Relaxed structures from a DFT study of Au on Si's site next to interstitial F in Si (Fd-3m)

They can include metastable forms, forms that only their symmetry keeps from distorting, and reference structures, such as a clean host or a free molecule. Many lattices were held, and may come from another functional. Learned potentials proposed many of the starting structures, and made any amorphous part.

A supercell with the defect (1 Au, 1 F and 215 Si atoms, charge +1, net moment 1 μB), relaxed in HSE06:
217
Lattice="16.3327 0 0 0 0 16.3327 0 -16.3327 0" pbc="T T T"
Si 11.573 -15.653 0.674
Si 0.704 -15.622 0.7
Si 6.137 -15.646 0.684
Si 3.41 -12.917 0.684
Si 8.849 -12.931 0.681
Si 14.292 -12.926 0.682
Si 0.672 -10.202 0.676
Si 6.124 -10.206 0.681
Si 11.565 -10.21 0.68
Si 3.402 -7.481 0.673
Si 8.844 -7.49 0.68
Si 14.248 -7.497 0.701
Si 6.127 -4.762 0.682
Si 11.556 -4.807 0.703
Si 3.432 -2.018 0.7
Si 8.852 -2.049 0.676
Si 0.746 -4.719 0.757
Si 14.335 -1.977 0.756
Si 4.77 -14.285 2.042
Si 10.208 -14.294 2.039
Si 2.042 -11.559 2.041
Si 7.485 -11.57 2.039
Si 12.927 -11.57 2.04
Si 15.65 -8.852 2.047
Si 4.76 -8.846 2.039
Si 10.206 -8.849 2.041
Si 7.484 -6.127 2.04
Si 10.201 -3.404 2.048
Si 7.495 -0.679 2.041
Si 15.657 -14.275 2.051
Si 2.087 -6.137 2.086
Si 12.926 -6.129 2.077
Si 4.78 -3.396 2.05
Si 15.679 -3.376 2.109
Si 2.054 -0.669 2.055
Si 12.918 -0.635 2.085
Si 8.852 -15.654 3.402
Si 3.414 -15.642 3.412
Si 14.306 -15.631 3.426
Si 0.685 -12.916 3.409
Si 6.127 -12.927 3.404
Si 11.569 -12.935 3.398
Si 3.401 -10.203 3.402
Si 8.843 -10.211 3.399
Si 14.284 -10.211 3.406
Si 0.674 -7.482 3.405
Si 6.12 -7.486 3.398
Si 11.56 -7.496 3.42
Si 8.843 -4.771 3.408
Si 14.295 -4.759 3.421
Si 3.424 -4.748 3.426
Si 0.708 -2.015 3.447
Si 6.138 -2.037 3.408
Si 11.573 -2.047 3.405
Si 2.044 -14.284 4.768
Si 7.487 -14.293 4.762
Si 12.927 -14.287 4.768
Si 4.762 -11.568 4.762
Si 10.203 -11.577 4.755
Si 15.652 -11.563 4.768
Si 7.477 -8.852 4.755
Si 12.927 -8.855 4.771
Si 2.04 -8.845 4.763
Si 4.768 -6.128 4.768
Si 10.201 -6.128 4.771
Si 15.654 -6.125 4.773
Si 2.057 -3.396 4.787
Si 7.49 -3.401 4.768
Si 12.93 -3.4 4.774
Si 4.772 -0.678 4.768
Si 10.209 -0.682 4.764
Si 15.658 -0.665 4.787
Si 6.129 -15.65 6.127
Si 11.571 -15.657 6.123
Si 0.687 -15.639 6.138
Si 3.404 -12.925 6.127
Si 8.845 -12.934 6.122
Si 14.293 -12.935 6.119
Si 0.68 -10.203 6.127
Si 6.12 -10.208 6.122
Si 11.562 -10.222 6.118
Si 3.398 -7.484 6.123
Si 8.832 -7.492 6.118
Si 14.289 -7.489 6.126
Si 0.684 -4.762 6.13
Si 6.122 -4.763 6.119
Si 11.565 -4.765 6.126
Si 3.415 -2.034 6.138
Si 8.852 -2.043 6.127
Si 14.293 -2.038 6.13
Si 4.763 -14.291 7.486
Si 10.206 -14.3 7.481
Si 15.656 -14.281 7.49
Si 2.04 -11.565 7.486
Si 7.479 -11.574 7.48
Si 12.921 -11.593 7.469
Si 10.191 -8.863 7.467
Si 4.754 -8.849 7.482
Si 15.65 -8.846 7.489
Si 2.042 -6.124 7.488
Si 7.463 -6.133 7.47
Si 12.924 -6.13 7.481
Si 4.775 -3.399 7.489
Si 10.208 -3.405 7.489
Si 15.652 -3.402 7.486
Si 2.046 -0.675 7.492
Si 7.49 -0.682 7.486
Si 12.931 -0.68 7.489
Si 8.849 -15.658 8.847
Si 14.292 -15.646 8.841
Si 6.122 -12.932 8.846
Si 11.565 -12.945 8.842
Si 3.397 -10.206 8.847
Si 8.837 -10.217 8.842
Si 14.289 -10.243 8.814
Si 6.111 -7.489 8.841
Si 11.551 -7.504 8.817
Si 3.41 -4.762 8.84
Si 8.814 -4.767 8.815
Si 14.287 -4.767 8.836
Si 0.68 -2.041 8.845
Si 3.404 -15.649 8.852
Si 0.681 -12.921 8.85
Si 0.679 -7.481 8.851
Si 6.132 -2.041 8.851
Si 11.573 -2.044 8.851
Si 12.897 -8.91 10.144
Si 10.149 -6.156 10.147
Si 2.042 -14.285 10.206
Si 7.483 -14.298 10.203
Si 12.932 -14.296 10.209
Si 4.756 -11.571 10.204
Si 10.194 -11.59 10.196
Si 15.649 -11.567 10.21
Si 7.464 -8.86 10.196
Si 2.037 -8.844 10.211
Si 4.76 -6.124 10.209
Si 15.634 -6.126 10.205
Si 2.046 -3.4 10.198
Si 7.489 -3.406 10.21
Si 12.929 -3.419 10.205
Si 4.768 -0.68 10.206
Si 10.212 -0.686 10.211
Si 15.654 -0.675 10.198
Si 14.266 -7.57 11.478
Si 11.49 -4.787 11.482
Si 6.127 -15.654 11.57
Si 11.572 -15.658 11.573
Si 0.681 -15.645 11.564
Si 3.401 -12.927 11.569
Si 8.84 -12.944 11.566
Si 14.291 -12.931 11.568
Si 0.675 -10.202 11.573
Si 6.113 -10.215 11.566
Si 11.552 -10.236 11.553
Si 3.397 -7.482 11.571
Si 8.819 -7.502 11.553
Si 0.69 -4.773 11.558
Si 6.123 -4.764 11.568
Si 3.409 -2.041 11.565
Si 8.853 -2.047 11.573
Si 14.284 -2.032 11.558
Si 12.706 -6.352 12.709
Si 15.812 -3.244 12.844
Si 4.78 -14.274 12.924
Si 10.209 -14.296 12.931
Si 15.657 -14.286 12.929
Si 2.038 -11.564 12.928
Si 7.47 -11.586 12.921
Si 12.922 -11.576 12.923
Si 10.144 -8.911 12.9
Si 4.758 -8.845 12.929
Si 15.624 -8.847 12.923
Si 2.045 -6.11 12.936
Si 7.479 -6.131 12.924
Si 4.769 -3.398 12.93
Si 10.208 -3.43 12.923
Si 7.491 -0.684 12.929
Si 12.946 -0.678 12.936
Si 2.11 -0.612 12.911
F 13.646 -5.433 13.665
Si 8.859 -15.665 14.289
Si 3.441 -15.614 14.299
Si 14.298 -15.642 14.295
Si 0.683 -12.925 14.291
Si 6.126 -12.929 14.293
Si 11.567 -12.932 14.29
Si 3.389 -10.195 14.288
Si 8.814 -10.242 14.291
Si 14.283 -10.217 14.286
Si 11.48 -7.575 14.268
Si 6.122 -7.487 14.29
Si 0.639 -7.447 14.269
Si 3.412 -4.756 14.295
Si 8.837 -4.771 14.287
Si 11.606 -2.081 14.27
Si 6.129 -2.039 14.292
Si 0.775 -1.947 14.299
Au 15.133 -3.918 15.109
Si 15.649 -11.568 15.649
Si 7.482 -8.85 15.649
Si 12.915 -8.857 15.633
Si 10.198 -6.139 15.634
Si 7.485 -3.405 15.65
Si 2.055 -14.273 15.653
Si 7.496 -14.294 15.653
Si 12.932 -14.286 15.653
Si 4.761 -11.557 15.652
Si 10.205 -11.572 15.65
Si 2.016 -8.825 15.652
Si 4.768 -6.122 15.653
Si 2.086 -3.372 15.664
Si 4.781 -0.667 15.654
Si 10.229 -0.705 15.652
Si 15.682 -0.635 15.663
Si 15.735 -6.173 15.822
Si 12.878 -3.319 15.823
